Computed properties of Rb4F2BrCl (P4/m)

This crystal was modelled from Rb2FBr (P4/mbm; itself a randomly generated crystal) by replacing 50% of the Br by Cl in an ordered pattern.

We optimised the atoms and lattice with plane-wave PBE in our DFT code, keeping the symmetry. We then ran the hybrid HSE06@PBE (GPAW) and all-electron LDA+SOC (FLEUR) on the result. For comparison we relaxed it with the machine-learned potential SevenNet-0.

A machine-learned potential finds that this structure, once disturbed, distorts and gains at least 42 meV per atom. The formation energy's elemental references include the Br2 molecule.

Tetragonal, P4/m (No. 83), with a = 7.949 Å, c = 3.884 Å
F 2e (0, 1/2, 0)
Cl 1a (0, 0, 0)
Br 1c (1/2, 1/2, 0)
Rb 4k (0.168, 0.321, 1/2)

Rb has 2 Br at 3.57, 2 Cl at 3.48 and 2 F at 2.75 Å.

Property | Method and value
Band gap (eV) | PBE gives 3.66, HSE06@PBE gives 4.77, LDA+SOC gives 3.21
Formation energy (eV/atom) | PBE gives −2.188, SevenNet-0 gives −2.201
Volume per atom (Å³) | PBE gives 30.68, SevenNet-0 gives 30.64
Bulk modulus (GPa) | PBE gives 14, SevenNet-0 gives 14
Harmonic-mean electron mass (m_e) | PBE gives 0.429
Mean electronic permittivity | PBE gives 2.35
Shear modulus (GPa) | PBE gives 6, SevenNet-0 gives 5

In PBE the gap is direct; the valence edge is mainly Br p; the conduction edge is mainly Rb s.

At 0 K, PBE finds a vibration that is very soft or unstable.

Computing times, on virtual CPUs of a shared Intel Xeon (Granite Rapids) server
Method | k-points | One run
PBE (our DFT code) | 3×3×7 | 26 s on 1 CPU
LDA+SOC (FLEUR) | 3×3×7 | not given
r2SCAN (our DFT code) | 3×3×7 | 14 s on 1 CPU
HSE06@PBE (GPAW) | 2×2×4 | not given
SevenNet-0 | n/a | under 1 s on 1 CPU
One run is the wall time to compute the 8-atom cell from scratch, at fixed geometry with those k-points, plus any analysis of its bands, orbitals and charges, which differs between methods.